Relaxed structures: Fm-3m Cu(111) on P63/mcm Nb5N6(0001)

4 cells of Cu(111) on 1 of Nb5N6(0001), with [01-1] along [11-20]; the film is strained by +3.0% and +3.0% in the plane and −2.0% along its normal. The learned potential PET-MAD placed the film on the substrate, for up to three pairs of terminations. DFT then relaxed up to 6 Å on each side of the interface, with the rest of the substrate held and the rest of the film rigid, and the same atoms of each slab alone.

The interface (Cu24N18Nb15), relaxed in r2SCAN+rVV10:
57
Lattice="5.1997 0 0 -2.5999 4.5031 0 0 0 40.32" pbc="T T F"
Nb 2.602 1.495 6.583
N 1.774 0.042 7.481
N 4.275 1.511 7.478
N 1.756 2.943 7.473
Nb 0.817 1.484 8.828
Nb -1.718 3.052 8.829
Nb 0.909 4.462 8.829
N 1.768 0.008 10.144
N 4.308 1.524 10.142
N 1.727 2.965 10.143
Nb 2.603 1.497 11.421
Nb 0 2.998 11.415
N 3.43 0 12.691
N 0.885 1.532 12.691
N -1.715 2.971 12.691
Nb 1.687 0 14.021
Nb -0.843 1.461 14.021
Nb 1.756 3.042 14.021
N 3.43 0 15.352
N 0.885 1.532 15.352
N -1.715 2.971 15.352
Nb -0.006 2.998 16.598
Nb 2.596 1.5 16.664
N 1.758 0.008 17.855
N 4.311 1.518 17.855
N 1.726 2.978 17.851
Nb 0.807 1.485 19.186
Nb -1.721 3.065 19.185
Nb 0.912 4.466 19.187
N 1.786 0.061 20.493
N 4.255 1.524 20.497
N 1.754 2.933 20.494
Nb 2.597 1.508 21.51
Cu 2.571 4.339 23.741
Cu 3.878 2.093 23.85
Cu -0.039 4.353 23.815
Cu 1.27 2.102 23.852
Cu 1.267 0.577 25.811
Cu 3.895 0.571 25.809
Cu -0.02 2.845 25.829
Cu 2.583 2.854 25.822
Cu 0 1.327 27.825
Cu 2.603 1.324 27.811
Cu -1.3 3.58 27.831
Cu 1.3 3.579 27.831
Cu 1.301 2.077 29.833
Cu 3.901 2.077 29.833
Cu 0.001 4.328 29.833
Cu 2.601 4.328 29.833
Cu 1.304 0.569 31.829
Cu 3.904 0.569 31.829
Cu 0.004 2.821 31.829
Cu 2.604 2.821 31.829
Cu 0.004 1.321 33.811
Cu 2.604 1.321 33.811
Cu -1.296 3.572 33.811
Cu 1.304 3.572 33.811

The strained slab of Fm-3m Cu(111) alone (Cu24), relaxed in r2SCAN+rVV10:
24
Lattice="5.1997 0 0 -2.5999 4.5031 0 0 0 23.04" pbc="T T F"
Cu 1.254 2.103 6.528
Cu 3.855 2.102 6.528
Cu -0.046 4.354 6.528
Cu 2.554 4.354 6.527
Cu 1.254 0.601 8.505
Cu 3.854 0.601 8.505
Cu -0.045 2.853 8.506
Cu 2.555 2.852 8.505
Cu -0.03 1.344 10.51
Cu 2.57 1.344 10.51
Cu -1.329 3.596 10.51
Cu 1.271 3.596 10.51
Cu 1.274 2.094 12.517
Cu 3.874 2.094 12.517
Cu -0.026 4.345 12.517
Cu 2.574 4.345 12.517
Cu 1.278 0.586 14.513
Cu 3.878 0.586 14.513
Cu -0.022 2.838 14.513
Cu 2.578 2.838 14.513
Cu -0.022 1.338 16.495
Cu 2.578 1.338 16.495
Cu -1.322 3.589 16.495
Cu 1.278 3.589 16.495
